Relaxed structures from a DFT study of Cu(P(CH3)3) adsorbed on Cu(111)

They can include metastable forms and reference structures, such as a clean host or a free molecule. Learned potentials proposed many of the starting structures, and made any amorphous part.

A slab (C3Cu65H9P), relaxed in rev-vdW-DF2 with the first 32 atoms held:
78
Lattice="10.2041 0 0 -5.102 8.837 0 0 0 25" pbc="T T F"
Cu 1.276 0.736 6
Cu 3.826 0.736 6
Cu 6.378 0.736 6
Cu 8.929 0.736 6
Cu 0 2.946 6
Cu 2.551 2.946 6
Cu 5.102 2.946 6
Cu 7.653 2.946 6
Cu -1.276 5.155 6
Cu 1.275 5.155 6
Cu 3.826 5.155 6
Cu 6.378 5.155 6
Cu -2.551 7.364 6
Cu 0 7.364 6
Cu 2.551 7.364 6
Cu 5.102 7.364 6
Cu 0 0 8.083
Cu 2.551 0 8.083
Cu 5.102 0 8.083
Cu 7.653 0 8.083
Cu -1.276 2.209 8.083
Cu 1.275 2.209 8.083
Cu 3.826 2.209 8.083
Cu 6.378 2.209 8.083
Cu -2.551 4.418 8.083
Cu 0 4.418 8.083
Cu 2.551 4.418 8.083
Cu 5.102 4.418 8.083
Cu -3.827 6.628 8.083
Cu -1.276 6.628 8.083
Cu 1.276 6.628 8.083
Cu 3.826 6.628 8.083
Cu -1.313 3.698 10.137
Cu 1.243 3.698 10.137
Cu -2.583 5.909 10.149
Cu -0.035 5.914 10.137
Cu 2.521 5.913 10.145
Cu -0.035 1.49 10.151
Cu 2.519 1.49 10.157
Cu 5.07 1.491 10.156
Cu 7.62 1.495 10.162
Cu 3.795 3.7 10.155
Cu 6.349 3.699 10.163
Cu 5.072 5.911 10.152
Cu -3.859 8.119 10.154
Cu -1.306 8.117 10.161
Cu 1.24 8.119 10.159
Cu 3.794 8.121 10.15
Cu 1.237 0.755 12.216
Cu 3.79 0.757 12.225
Cu 6.338 0.758 12.229
Cu 8.888 0.753 12.225
Cu -0.047 2.95 12.202
Cu 2.509 2.97 12.218
Cu 5.064 2.966 12.225
Cu 7.622 2.973 12.249
Cu -1.333 5.181 12.208
Cu 1.259 5.193 12.182
Cu 3.795 5.179 12.211
Cu 6.334 5.179 12.224
Cu -2.592 7.387 12.22
Cu -0.039 7.376 12.242
Cu 2.517 7.393 12.217
Cu 5.063 7.387 12.222
Cu -0.024 4.468 14.103
H 2.933 3.005 15.15
H 2.925 5.906 15.204
H 1.709 2.07 16.036
C 2.289 3.003 16.043
P 1.155 4.437 15.959
C 2.284 5.87 16.098
H 1.701 6.801 16.13
H 2.915 3.047 16.948
H 2.913 5.793 16.999
H -0.329 3.509 17.645
C 0.306 4.403 17.585
H -0.335 5.289 17.68
H 1.033 4.389 18.412

A slab (C3Cu65H9P), relaxed in rev-vdW-DF2 with the first 32 atoms held:
78
Lattice="10.2041 0 0 -5.102 8.837 0 0 0 25" pbc="T T F"
Cu 1.276 0.736 6
Cu 3.826 0.736 6
Cu 6.378 0.736 6
Cu 8.929 0.736 6
Cu 0 2.946 6
Cu 2.551 2.946 6
Cu 5.102 2.946 6
Cu 7.653 2.946 6
Cu -1.276 5.155 6
Cu 1.275 5.155 6
Cu 3.826 5.155 6
Cu 6.378 5.155 6
Cu -2.551 7.364 6
Cu 0 7.364 6
Cu 2.551 7.364 6
Cu 5.102 7.364 6
Cu 0 0 8.083
Cu 2.551 0 8.083
Cu 5.102 0 8.083
Cu 7.653 0 8.083
Cu -1.276 2.209 8.083
Cu 1.275 2.209 8.083
Cu 3.826 2.209 8.083
Cu 6.378 2.209 8.083
Cu -2.551 4.418 8.083
Cu 0 4.418 8.083
Cu 2.551 4.418 8.083
Cu 5.102 4.418 8.083
Cu -3.827 6.628 8.083
Cu -1.276 6.628 8.083
Cu 1.276 6.628 8.083
Cu 3.826 6.628 8.083
Cu 5.069 1.488 10.144
Cu 3.792 3.702 10.137
Cu 6.35 3.702 10.136
Cu -2.581 5.915 10.15
Cu 5.071 5.916 10.137
Cu -1.309 8.117 10.149
Cu -0.032 1.492 10.157
Cu 2.517 1.491 10.153
Cu 7.621 1.496 10.162
Cu -1.31 3.702 10.162
Cu 1.242 3.701 10.157
Cu -0.033 5.911 10.154
Cu 2.52 5.911 10.151
Cu -3.862 8.117 10.163
Cu 1.244 8.118 10.153
Cu 3.798 8.119 10.165
Cu 1.238 0.76 12.229
Cu 3.785 0.752 12.215
Cu 6.34 0.752 12.215
Cu 8.892 0.761 12.224
Cu 5.065 2.941 12.181
Cu -0.039 2.968 12.225
Cu 2.516 2.968 12.218
Cu 7.605 2.977 12.242
Cu -1.309 5.181 12.221
Cu 1.236 5.179 12.216
Cu 3.78 5.19 12.208
Cu 6.356 5.197 12.2
Cu -2.583 7.394 12.226
Cu -0.038 7.388 12.223
Cu 2.51 7.389 12.224
Cu 5.066 7.378 12.248
Cu 5.109 4.415 14.1
H 5.056 1.145 15.22
H 2.466 2.454 15.171
P 4.553 3.392 15.965
H 2.194 3.977 16.045
C 5.316 1.736 16.112
H 6.411 1.833 16.143
C 2.761 3.036 16.058
H 4.962 1.216 17.015
H 2.517 2.466 16.969
C 4.917 4.176 17.583
H 4.41 5.149 17.637
H 5.998 4.346 17.671
H 4.578 3.542 18.416

A slab (C3Cu65H9P), relaxed in rev-vdW-DF2 with the first 32 atoms held:
78
Lattice="10.2041 0 0 -5.102 8.837 0 0 0 25" pbc="T T F"
Cu 1.276 0.736 6
Cu 3.826 0.736 6
Cu 6.378 0.736 6
Cu 8.929 0.736 6
Cu 0 2.946 6
Cu 2.551 2.946 6
Cu 5.102 2.946 6
Cu 7.653 2.946 6
Cu -1.276 5.155 6
Cu 1.275 5.155 6
Cu 3.826 5.155 6
Cu 6.378 5.155 6
Cu -2.551 7.364 6
Cu 0 7.364 6
Cu 2.551 7.364 6
Cu 5.102 7.364 6
Cu 0 0 8.083
Cu 2.551 0 8.083
Cu 5.102 0 8.083
Cu 7.653 0 8.083
Cu -1.276 2.209 8.083
Cu 1.275 2.209 8.083
Cu 3.826 2.209 8.083
Cu 6.378 2.209 8.083
Cu -2.551 4.418 8.083
Cu 0 4.418 8.083
Cu 2.551 4.418 8.083
Cu 5.102 4.418 8.083
Cu -3.827 6.628 8.083
Cu -1.276 6.628 8.083
Cu 1.276 6.628 8.083
Cu 3.826 6.628 8.083
Cu -0.032 1.49 10.137
Cu 7.615 1.49 10.137
Cu -1.31 3.705 10.137
Cu 1.244 3.704 10.146
Cu 6.345 3.7 10.148
Cu 3.792 8.117 10.149
Cu 2.52 1.491 10.155
Cu 5.073 1.49 10.163
Cu 3.796 3.702 10.152
Cu -2.581 5.907 10.162
Cu -0.036 5.91 10.161
Cu 2.518 5.911 10.151
Cu 5.07 5.909 10.153
Cu -3.858 8.118 10.155
Cu -1.307 8.119 10.156
Cu 1.242 8.122 10.162
Cu 8.883 0.738 12.195
Cu 1.235 0.76 12.217
Cu 3.789 0.757 12.226
Cu 6.347 0.764 12.248
Cu -0.02 2.984 12.187
Cu 2.518 2.969 12.21
Cu 5.059 2.97 12.223
Cu 7.596 2.975 12.207
Cu -1.315 5.167 12.246
Cu 1.241 5.183 12.22
Cu 3.787 5.177 12.222
Cu 6.336 5.179 12.221
Cu -2.588 7.386 12.225
Cu -0.039 7.386 12.229
Cu 2.51 7.38 12.223
Cu 5.064 7.382 12.213
Cu 8.888 2.247 14.102
H 1.937 2.735 15.184
H -4.036 8.803 15.158
P -0.191 1.877 15.954
C 0.459 0.169 16.053
C 1.318 2.906 16.077
H 1.041 3.969 16.096
H 4.726 8.291 16.061
H 1.075 0.032 16.955
H 1.896 2.654 16.98
C -1.005 2.116 17.581
H 8.325 1.455 17.652
H -1.35 3.155 17.668
H -0.312 1.893 18.408

A slab (C3Cu65H9P), relaxed in rev-vdW-DF2 with the first 32 atoms held:
78
Lattice="10.2041 0 0 -5.102 8.837 0 0 0 25" pbc="T T F"
Cu 1.276 0.736 6
Cu 3.826 0.736 6
Cu 6.378 0.736 6
Cu 8.929 0.736 6
Cu 0 2.946 6
Cu 2.551 2.946 6
Cu 5.102 2.946 6
Cu 7.653 2.946 6
Cu -1.276 5.155 6
Cu 1.275 5.155 6
Cu 3.826 5.155 6
Cu 6.378 5.155 6
Cu -2.551 7.364 6
Cu 0 7.364 6
Cu 2.551 7.364 6
Cu 5.102 7.364 6
Cu 0 0 8.083
Cu 2.551 0 8.083
Cu 5.102 0 8.083
Cu 7.653 0 8.083
Cu -1.276 2.209 8.083
Cu 1.275 2.209 8.083
Cu 3.826 2.209 8.083
Cu 6.378 2.209 8.083
Cu -2.551 4.418 8.083
Cu 0 4.418 8.083
Cu 2.551 4.418 8.083
Cu 5.102 4.418 8.083
Cu -3.827 6.628 8.083
Cu -1.276 6.628 8.083
Cu 1.276 6.628 8.083
Cu 3.826 6.628 8.083
Cu 2.518 1.489 10.147
Cu 1.242 3.699 10.137
Cu 3.799 3.7 10.136
Cu -0.032 5.912 10.148
Cu 2.522 5.914 10.138
Cu -3.86 8.118 10.149
Cu -0.034 1.49 10.153
Cu 5.069 1.496 10.164
Cu 7.621 1.491 10.157
Cu -1.309 3.7 10.155
Cu 6.341 3.701 10.164
Cu -2.586 5.911 10.153
Cu 5.071 5.913 10.15
Cu -1.308 8.12 10.153
Cu 1.246 8.119 10.164
Cu 3.792 8.117 10.162
Cu 1.234 0.753 12.214
Cu 3.788 0.753 12.221
Cu 6.341 0.759 12.224
Cu 8.891 0.758 12.229
Cu 2.518 2.945 12.19
Cu -0.036 2.967 12.216
Cu 5.054 2.975 12.249
Cu 7.615 2.967 12.226
Cu -1.318 5.178 12.211
Cu 1.222 5.19 12.195
Cu 3.807 5.188 12.205
Cu 6.344 5.181 12.223
Cu -2.59 7.388 12.223
Cu -0.043 7.39 12.221
Cu 2.515 7.375 12.245
Cu 5.069 7.392 12.225
Cu 2.533 4.441 14.102
H 0.627 1.755 15.172
H -0.757 4.308 15.178
P 1.495 3.875 15.957
H 2.139 1.533 16.079
C 1.183 2.075 16.066
C -0.183 4.597 16.072
H -0.114 5.694 16.088
H 0.602 1.829 16.969
H -0.704 4.243 16.975
C 2.244 4.276 17.583
H 3.23 3.797 17.658
H 2.382 5.363 17.663
H 1.607 3.929 18.41

A slab (C3Cu65H9P), relaxed in rev-vdW-DF2 with the first 32 atoms held:
78
Lattice="10.2041 0 0 -5.102 8.837 0 0 0 25" pbc="T T F"
Cu 1.276 0.736 6
Cu 3.826 0.736 6
Cu 6.378 0.736 6
Cu 8.929 0.736 6
Cu 0 2.946 6
Cu 2.551 2.946 6
Cu 5.102 2.946 6
Cu 7.653 2.946 6
Cu -1.276 5.155 6
Cu 1.275 5.155 6
Cu 3.826 5.155 6
Cu 6.378 5.155 6
Cu -2.551 7.364 6
Cu 0 7.364 6
Cu 2.551 7.364 6
Cu 5.102 7.364 6
Cu 0 0 8.083
Cu 2.551 0 8.083
Cu 5.102 0 8.083
Cu 7.653 0 8.083
Cu -1.276 2.209 8.083
Cu 1.275 2.209 8.083
Cu 3.826 2.209 8.083
Cu 6.378 2.209 8.083
Cu -2.551 4.418 8.083
Cu 0 4.418 8.083
Cu 2.551 4.418 8.083
Cu 5.102 4.418 8.083
Cu -3.827 6.628 8.083
Cu -1.276 6.628 8.083
Cu 1.276 6.628 8.083
Cu 3.826 6.628 8.083
Cu 1.238 3.698 10.137
Cu 3.794 3.698 10.137
Cu -0.032 5.909 10.149
Cu 2.516 5.914 10.137
Cu 5.072 5.913 10.144
Cu -3.858 8.122 10.15
Cu -0.033 1.495 10.163
Cu 2.516 1.491 10.152
Cu 5.07 1.49 10.158
Cu 7.621 1.491 10.156
Cu -1.304 3.699 10.163
Cu 6.345 3.7 10.156
Cu -2.581 5.911 10.152
Cu -1.308 8.119 10.154
Cu 1.245 8.117 10.161
Cu 3.791 8.12 10.158
Cu 1.235 0.753 12.225
Cu 3.788 0.756 12.218
Cu 6.341 0.758 12.225
Cu 8.889 0.758 12.229
Cu -0.032 2.973 12.249
Cu 2.503 2.951 12.205
Cu 5.059 2.97 12.221
Cu 7.615 2.966 12.224
Cu -1.319 5.179 12.224
Cu 1.218 5.18 12.208
Cu 3.812 5.193 12.179
Cu 6.346 5.179 12.212
Cu -2.59 7.387 12.222
Cu -0.041 7.388 12.22
Cu 2.512 7.377 12.239
Cu 5.069 7.393 12.215
Cu 2.535 4.473 14.103
H 5.675 3.488 15.167
H 5.233 6.354 15.18
P 3.702 4.648 15.958
H 4.607 2.393 16.073
C 5.039 3.403 16.062
C 4.601 6.237 16.074
H 3.884 7.07 16.088
H 5.652 3.556 16.964
H 5.229 6.271 16.977
C 2.865 4.513 17.586
H 2.371 3.534 17.661
H 2.098 5.294 17.667
H 3.585 4.622 18.412
